Relaxed structures from a DFT study of CH3NCH2 adsorbed on Si-terminated IrSi(011) (axes b < a < c)

They can include metastable forms and reference structures, such as a clean host or a free molecule. Learned potentials proposed many of the starting structures, and made any amorphous part.

A slab (C2H5Ir48NSi48), relaxed in rev-vdW-DF2 with the first 48 atoms held:
104
Lattice="13.176 0 0 -5.5698 11.9409 0 0 0 25" pbc="T T F"
Si 6.923 2.416 6
Si -0.296 2.818 6
Si 2.237 5.401 6
Si 8.194 5.803 6
Si -2.449 8.386 6
Si 3.507 8.788 6
Si 6.04 11.371 6
Si -1.179 11.774 6
Ir 0.398 0.6 6.788
Ir 4.62 2.107 6.788
Ir 8.888 3.585 6.788
Ir -0.066 5.092 6.788
Ir 4.201 6.571 6.788
Ir 8.423 8.078 6.788
Ir -0.485 9.556 6.788
Ir 3.737 11.063 6.788
Ir 6.696 0.194 7.05
Ir 10.963 1.672 7.05
Ir 2.009 3.179 7.05
Ir 6.277 4.657 7.05
Ir -2.677 6.164 7.05
Ir 1.59 7.643 7.05
Ir 5.812 9.15 7.05
Ir -3.096 10.628 7.05
Si 2.703 0.961 7.837
Si 8.66 1.364 7.837
Si 11.193 3.947 7.837
Si 3.973 4.349 7.837
Si 6.506 6.932 7.837
Si -0.713 7.334 7.837
Si 1.82 9.917 7.837
Si 7.777 10.319 7.837
Si 12.434 0.724 8.916
Si 5.215 1.126 8.916
Si 7.747 3.709 8.916
Si 0.528 4.111 8.916
Si 3.061 6.694 8.916
Si 9.018 7.096 8.916
Si -1.625 9.68 8.916
Si 4.331 10.082 8.916
Ir 10.131 0.415 9.704
Ir 1.222 1.894 9.704
Ir 5.444 3.401 9.704
Ir 9.712 4.879 9.704
Ir 0.758 6.386 9.704
Ir 5.025 7.864 9.704
Ir -3.929 9.371 9.704
Ir 0.339 10.849 9.704
Ir 7.522 1.502 9.91
Ir -1.371 2.976 9.904
Ir 7.116 5.958 9.906
Ir -1.848 7.472 9.913
Ir 2.427 8.946 9.911
Ir 6.639 10.454 9.909
Ir -2.259 11.927 9.905
Ir 2.839 4.486 9.967
Si 3.504 2.268 10.738
Si 9.507 2.654 10.731
Si -1.172 5.253 10.743
Si 4.839 5.639 10.728
Si 7.319 8.238 10.749
Si 0.134 8.622 10.742
Si 2.627 11.225 10.743
Si -4.545 11.608 10.725
Si 0.155 2.116 11.894
Si 6.142 2.491 11.874
Si 8.606 5.133 11.88
Si 1.451 5.485 11.875
Si 3.912 8.114 11.883
Si -3.234 8.463 11.886
Si -0.778 11.095 11.875
Si 5.244 11.44 11.873
Ir 6.848 0.286 12.58
Ir 10.99 1.849 12.559
Ir 6.306 4.829 12.579
Ir -2.524 6.255 12.598
Ir 1.609 7.821 12.591
Ir 5.965 9.231 12.593
Ir -3.089 10.802 12.571
Ir 2.102 3.288 12.718
Ir 7.471 11.813 12.739
Ir 4.177 1.339 12.77
Ir 8.381 2.878 12.793
Ir -0.495 4.337 12.807
Ir 3.698 5.854 12.77
Ir 8.007 7.318 12.814
Ir -0.996 8.855 12.802
Ir 3.316 10.305 12.81
Si 9.108 0.649 13.41
Si 4.437 3.607 13.387
Si 10.35 4.035 13.409
Si -0.276 6.622 13.411
Si 5.663 7.017 13.405
Si 8.219 9.607 13.426
Si 0.979 10.017 13.411
Si 1.878 0.985 13.584
C 1.605 3.095 14.823
H 0.585 3.508 15.005
N 1.639 1.683 15.141
H 2.316 3.697 15.416
C 0.991 1.209 16.345
H 1.034 0.111 16.379
H -0.072 1.518 16.375
H 1.494 1.607 17.242

A slab (C2H5Ir48NSi48), relaxed in rev-vdW-DF2 with the first 48 atoms held:
104
Lattice="13.176 0 0 -5.5698 11.9409 0 0 0 25" pbc="T T F"
Si 6.923 2.416 6
Si -0.296 2.818 6
Si 2.237 5.401 6
Si 8.194 5.803 6
Si -2.449 8.386 6
Si 3.507 8.788 6
Si 6.04 11.371 6
Si -1.179 11.774 6
Ir 0.398 0.6 6.788
Ir 4.62 2.107 6.788
Ir 8.888 3.585 6.788
Ir -0.066 5.092 6.788
Ir 4.201 6.571 6.788
Ir 8.423 8.078 6.788
Ir -0.485 9.556 6.788
Ir 3.737 11.063 6.788
Ir 6.696 0.194 7.05
Ir 10.963 1.672 7.05
Ir 2.009 3.179 7.05
Ir 6.277 4.657 7.05
Ir -2.677 6.164 7.05
Ir 1.59 7.643 7.05
Ir 5.812 9.15 7.05
Ir -3.096 10.628 7.05
Si 2.703 0.961 7.837
Si 8.66 1.364 7.837
Si 11.193 3.947 7.837
Si 3.973 4.349 7.837
Si 6.506 6.932 7.837
Si -0.713 7.334 7.837
Si 1.82 9.917 7.837
Si 7.777 10.319 7.837
Si 12.434 0.724 8.916
Si 5.215 1.126 8.916
Si 7.747 3.709 8.916
Si 0.528 4.111 8.916
Si 3.061 6.694 8.916
Si 9.018 7.096 8.916
Si -1.625 9.68 8.916
Si 4.331 10.082 8.916
Ir 10.131 0.415 9.704
Ir 1.222 1.894 9.704
Ir 5.444 3.401 9.704
Ir 9.712 4.879 9.704
Ir 0.758 6.386 9.704
Ir 5.025 7.864 9.704
Ir -3.929 9.371 9.704
Ir 0.339 10.849 9.704
Ir 7.531 1.506 9.917
Ir 2.834 4.488 9.9
Ir 7.107 5.952 9.911
Ir -1.851 7.505 9.861
Ir 2.416 8.938 9.931
Ir 6.637 10.46 9.905
Ir -2.261 11.923 9.912
Ir -1.353 2.993 9.994
Si -1.176 5.311 10.609
Si 3.53 2.261 10.717
Si 4.808 5.632 10.733
Si 7.309 8.24 10.708
Si 2.618 11.228 10.741
Si -4.549 11.581 10.738
Si 9.491 2.645 10.781
Si 0.135 8.599 10.775
Si 0.076 2.001 11.86
Si 6.146 2.461 11.895
Si 8.566 5.051 11.916
Si 1.39 5.449 11.872
Si 3.828 8.061 11.896
Si -3.272 8.455 11.856
Si -0.79 11.055 11.889
Si 5.216 11.409 11.889
Ir -2.563 6.212 12.339
Ir 2.13 3.2 12.498
Ir 5.921 9.185 12.536
Ir 6.833 0.25 12.595
Ir 10.923 1.781 12.588
Ir -0.569 4.163 12.572
Ir 6.254 4.803 12.578
Ir -3.101 10.767 12.601
Ir 7.966 7.267 12.748
Ir 1.516 7.724 12.681
Ir 4.18 1.305 12.778
Ir 3.635 5.814 12.788
Ir -1.051 8.81 12.812
Ir 3.271 10.247 12.782
Ir 7.463 11.767 12.797
Ir 8.377 2.875 12.859
Si 9.076 0.589 13.45
Si 1.847 1.007 13.416
Si 4.376 3.581 13.384
Si 5.622 6.988 13.392
Si 8.185 9.531 13.407
Si 0.94 9.959 13.424
Si -0.482 6.526 13.472
Si 10.376 4.075 13.578
N -0.528 5.063 14.62
H 1.534 5.202 15.071
C -1.84 4.581 15.194
C 0.611 4.813 15.522
H 0.727 3.732 15.695
H -1.618 3.697 15.814
H -2.311 5.355 15.822
H 0.431 5.324 16.482

A slab (C2H5Ir48NSi48), relaxed in rev-vdW-DF2 with the first 48 atoms held:
104
Lattice="13.176 0 0 -5.5698 11.9409 0 0 0 25" pbc="T T F"
Si 6.923 2.416 6
Si -0.296 2.818 6
Si 2.237 5.401 6
Si 8.194 5.803 6
Si -2.449 8.386 6
Si 3.507 8.788 6
Si 6.04 11.371 6
Si -1.179 11.774 6
Ir 0.398 0.6 6.788
Ir 4.62 2.107 6.788
Ir 8.888 3.585 6.788
Ir -0.066 5.092 6.788
Ir 4.201 6.571 6.788
Ir 8.423 8.078 6.788
Ir -0.485 9.556 6.788
Ir 3.737 11.063 6.788
Ir 6.696 0.194 7.05
Ir 10.963 1.672 7.05
Ir 2.009 3.179 7.05
Ir 6.277 4.657 7.05
Ir -2.677 6.164 7.05
Ir 1.59 7.643 7.05
Ir 5.812 9.15 7.05
Ir -3.096 10.628 7.05
Si 2.703 0.961 7.837
Si 8.66 1.364 7.837
Si 11.193 3.947 7.837
Si 3.973 4.349 7.837
Si 6.506 6.932 7.837
Si -0.713 7.334 7.837
Si 1.82 9.917 7.837
Si 7.777 10.319 7.837
Si 12.434 0.724 8.916
Si 5.215 1.126 8.916
Si 7.747 3.709 8.916
Si 0.528 4.111 8.916
Si 3.061 6.694 8.916
Si 9.018 7.096 8.916
Si -1.625 9.68 8.916
Si 4.331 10.082 8.916
Ir 10.131 0.415 9.704
Ir 1.222 1.894 9.704
Ir 5.444 3.401 9.704
Ir 9.712 4.879 9.704
Ir 0.758 6.386 9.704
Ir 5.025 7.864 9.704
Ir -3.929 9.371 9.704
Ir 0.339 10.849 9.704
Ir 7.524 1.504 9.913
Ir -1.371 2.978 9.912
Ir 2.837 4.49 9.913
Ir 7.114 5.963 9.914
Ir -1.848 7.479 9.901
Ir 2.427 8.948 9.915
Ir 6.642 10.462 9.914
Ir -2.258 11.933 9.913
Si 3.512 2.272 10.743
Si 9.514 2.651 10.729
Si -1.179 5.266 10.724
Si 4.82 5.637 10.744
Si 7.317 8.244 10.739
Si 0.135 8.62 10.746
Si 2.63 11.228 10.75
Si -4.549 11.604 10.745
Si 0.112 2.128 11.878
Si 6.132 2.496 11.878
Si 8.615 5.115 11.9
Si 1.454 5.489 11.885
Si 3.91 8.117 11.884
Si -3.229 8.474 11.878
Si -0.769 11.099 11.886
Si 5.256 11.452 11.886
Ir 6.854 0.287 12.597
Ir 10.976 1.848 12.576
Ir 2.16 3.272 12.587
Ir 6.3 4.833 12.596
Ir -2.516 6.259 12.558
Ir 1.607 7.815 12.603
Ir 5.971 9.239 12.587
Ir -3.074 10.806 12.6
Ir 4.199 1.349 12.806
Ir 8.369 2.876 12.764
Ir -0.497 4.309 12.762
Ir 3.692 5.87 12.805
Ir 8.008 7.31 12.799
Ir -0.995 8.852 12.804
Ir 3.322 10.303 12.81
Ir 7.495 11.836 12.807
Si 9.11 0.651 13.427
Si 1.866 1.058 13.416
Si 4.414 3.632 13.412
Si -0.286 6.594 13.412
Si 5.672 7.029 13.409
Si 8.222 9.594 13.413
Si 0.981 10.013 13.41
Si 10.363 4.035 13.486
N 10.184 4.138 15.374
H 8.164 4.673 15.495
H 9.31 6.023 15.623
H 11.741 2.839 15.668
C 9.125 4.984 15.933
C 10.97 3.462 16.133
H 9.103 4.9 17.027
H 10.865 3.499 17.221

A slab (C2H5Ir48NSi48), relaxed in rev-vdW-DF2 with the first 48 atoms held:
104
Lattice="13.176 0 0 -5.5698 11.9409 0 0 0 25" pbc="T T F"
Si 6.923 2.416 6
Si -0.296 2.818 6
Si 2.237 5.401 6
Si 8.194 5.803 6
Si -2.449 8.386 6
Si 3.507 8.788 6
Si 6.04 11.371 6
Si -1.179 11.774 6
Ir 0.398 0.6 6.788
Ir 4.62 2.107 6.788
Ir 8.888 3.585 6.788
Ir -0.066 5.092 6.788
Ir 4.201 6.571 6.788
Ir 8.423 8.078 6.788
Ir -0.485 9.556 6.788
Ir 3.737 11.063 6.788
Ir 6.696 0.194 7.05
Ir 10.963 1.672 7.05
Ir 2.009 3.179 7.05
Ir 6.277 4.657 7.05
Ir -2.677 6.164 7.05
Ir 1.59 7.643 7.05
Ir 5.812 9.15 7.05
Ir -3.096 10.628 7.05
Si 2.703 0.961 7.837
Si 8.66 1.364 7.837
Si 11.193 3.947 7.837
Si 3.973 4.349 7.837
Si 6.506 6.932 7.837
Si -0.713 7.334 7.837
Si 1.82 9.917 7.837
Si 7.777 10.319 7.837
Si 12.434 0.724 8.916
Si 5.215 1.126 8.916
Si 7.747 3.709 8.916
Si 0.528 4.111 8.916
Si 3.061 6.694 8.916
Si 9.018 7.096 8.916
Si -1.625 9.68 8.916
Si 4.331 10.082 8.916
Ir 10.131 0.415 9.704
Ir 1.222 1.894 9.704
Ir 5.444 3.401 9.704
Ir 9.712 4.879 9.704
Ir 0.758 6.386 9.704
Ir 5.025 7.864 9.704
Ir -3.929 9.371 9.704
Ir 0.339 10.849 9.704
Ir 7.516 1.497 9.902
Ir -1.378 2.971 9.907
Ir 2.828 4.497 9.897
Ir 7.117 5.965 9.895
Ir -1.854 7.468 9.911
Ir 2.425 8.94 9.903
Ir 6.64 10.451 9.912
Ir 3.335 0.037 9.995
Si 3.503 2.322 10.72
Si 9.5 2.647 10.721
Si -1.181 5.253 10.734
Si 4.811 5.644 10.704
Si 7.311 8.237 10.745
Si 0.13 8.607 10.73
Si 2.642 11.214 10.727
Si -4.557 11.601 10.741
Si 0.086 2.105 11.876
Si 6.079 2.451 11.887
Si 8.587 5.099 11.869
Si 1.424 5.433 11.871
Si 3.906 8.087 11.882
Si -3.252 8.428 11.888
Si -0.799 10.999 11.871
Si 5.246 11.416 11.881
Ir 6.839 0.219 12.534
Ir 2.165 3.216 12.537
Ir 6.268 4.799 12.474
Ir 10.952 1.824 12.562
Ir -2.541 6.216 12.592
Ir 1.597 7.776 12.555
Ir 5.953 9.202 12.594
Ir -3.118 10.745 12.593
Ir 4.184 1.196 12.777
Ir 8.334 2.845 12.766
Ir -0.509 4.289 12.781
Ir 3.661 5.818 12.754
Ir 7.981 7.273 12.795
Ir -1.007 8.796 12.8
Ir 3.308 10.266 12.795
Ir 7.469 11.808 12.791
Si 9.079 0.616 13.388
Si 1.832 1.032 13.411
Si 10.316 4.002 13.409
Si -0.279 6.563 13.414
Si 5.644 6.958 13.4
Si 8.195 9.554 13.422
Si 0.98 9.952 13.406
Si 4.344 3.641 13.519
C 4.813 1.578 14.815
H 5.825 1.176 15.008
N 4.759 2.992 15.062
H 4.072 0.987 15.385
H 6.622 3.261 16.029
C 5.558 3.551 16.134
H 5.497 4.649 16.102
H 5.194 3.203 17.114

A slab (C2H5Ir48NSi48), relaxed in rev-vdW-DF2 with the first 48 atoms held:
104
Lattice="13.176 0 0 -5.5698 11.9409 0 0 0 25" pbc="T T F"
Si 6.923 2.416 6
Si -0.296 2.818 6
Si 2.237 5.401 6
Si 8.194 5.803 6
Si -2.449 8.386 6
Si 3.507 8.788 6
Si 6.04 11.371 6
Si -1.179 11.774 6
Ir 0.398 0.6 6.788
Ir 4.62 2.107 6.788
Ir 8.888 3.585 6.788
Ir -0.066 5.092 6.788
Ir 4.201 6.571 6.788
Ir 8.423 8.078 6.788
Ir -0.485 9.556 6.788
Ir 3.737 11.063 6.788
Ir 6.696 0.194 7.05
Ir 10.963 1.672 7.05
Ir 2.009 3.179 7.05
Ir 6.277 4.657 7.05
Ir -2.677 6.164 7.05
Ir 1.59 7.643 7.05
Ir 5.812 9.15 7.05
Ir -3.096 10.628 7.05
Si 2.703 0.961 7.837
Si 8.66 1.364 7.837
Si 11.193 3.947 7.837
Si 3.973 4.349 7.837
Si 6.506 6.932 7.837
Si -0.713 7.334 7.837
Si 1.82 9.917 7.837
Si 7.777 10.319 7.837
Si 12.434 0.724 8.916
Si 5.215 1.126 8.916
Si 7.747 3.709 8.916
Si 0.528 4.111 8.916
Si 3.061 6.694 8.916
Si 9.018 7.096 8.916
Si -1.625 9.68 8.916
Si 4.331 10.082 8.916
Ir 10.131 0.415 9.704
Ir 1.222 1.894 9.704
Ir 5.444 3.401 9.704
Ir 9.712 4.879 9.704
Ir 0.758 6.386 9.704
Ir 5.025 7.864 9.704
Ir -3.929 9.371 9.704
Ir 0.339 10.849 9.704
Ir 7.525 1.503 9.914
Ir -1.375 2.978 9.913
Ir 2.839 4.491 9.915
Ir 7.115 5.964 9.913
Ir -1.852 7.475 9.91
Ir 2.431 8.95 9.896
Ir 6.641 10.459 9.914
Ir -2.258 11.933 9.912
Si 3.512 2.273 10.745
Si 9.506 2.652 10.746
Si -1.179 5.264 10.738
Si 4.82 5.638 10.739
Si 7.312 8.245 10.748
Si 0.134 8.623 10.722
Si 2.628 11.227 10.745
Si -4.553 11.607 10.742
Si 0.114 2.138 11.88
Si 6.144 2.497 11.883
Si 8.605 5.133 11.886
Si 1.438 5.489 11.901
Si 3.923 8.117 11.876
Si -3.238 8.461 11.881
Si -0.767 11.098 11.886
Si 5.259 11.456 11.885
Ir 1.611 7.828 12.535
Ir 6.848 0.282 12.599
Ir 10.982 1.853 12.594
Ir 2.163 3.274 12.598
Ir 6.295 4.839 12.584
Ir -2.512 6.254 12.595
Ir 5.968 9.245 12.605
Ir -3.074 10.804 12.582
Ir 4.204 1.349 12.806
Ir 8.376 2.887 12.805
Ir -0.485 4.326 12.774
Ir 3.685 5.868 12.804
Ir 8.004 7.318 12.81
Ir -1.006 8.834 12.776
Ir 3.318 10.302 12.805
Ir 7.498 11.839 12.805
Si 9.102 0.644 13.408
Si 1.87 1.057 13.412
Si 4.417 3.635 13.411
Si 10.358 4.048 13.416
Si 5.664 7.028 13.416
Si 8.223 9.602 13.416
Si 0.976 9.992 13.408
Si -0.27 6.625 13.509
H 1.945 7.108 15.275
N -0.013 6.522 15.399
C 1.126 6.79 15.931
H -1.377 5.044 15.99
H -2.021 6.699 15.977
C -1.141 6.09 16.23
H 1.268 6.698 17.012
H -0.892 6.191 17.294
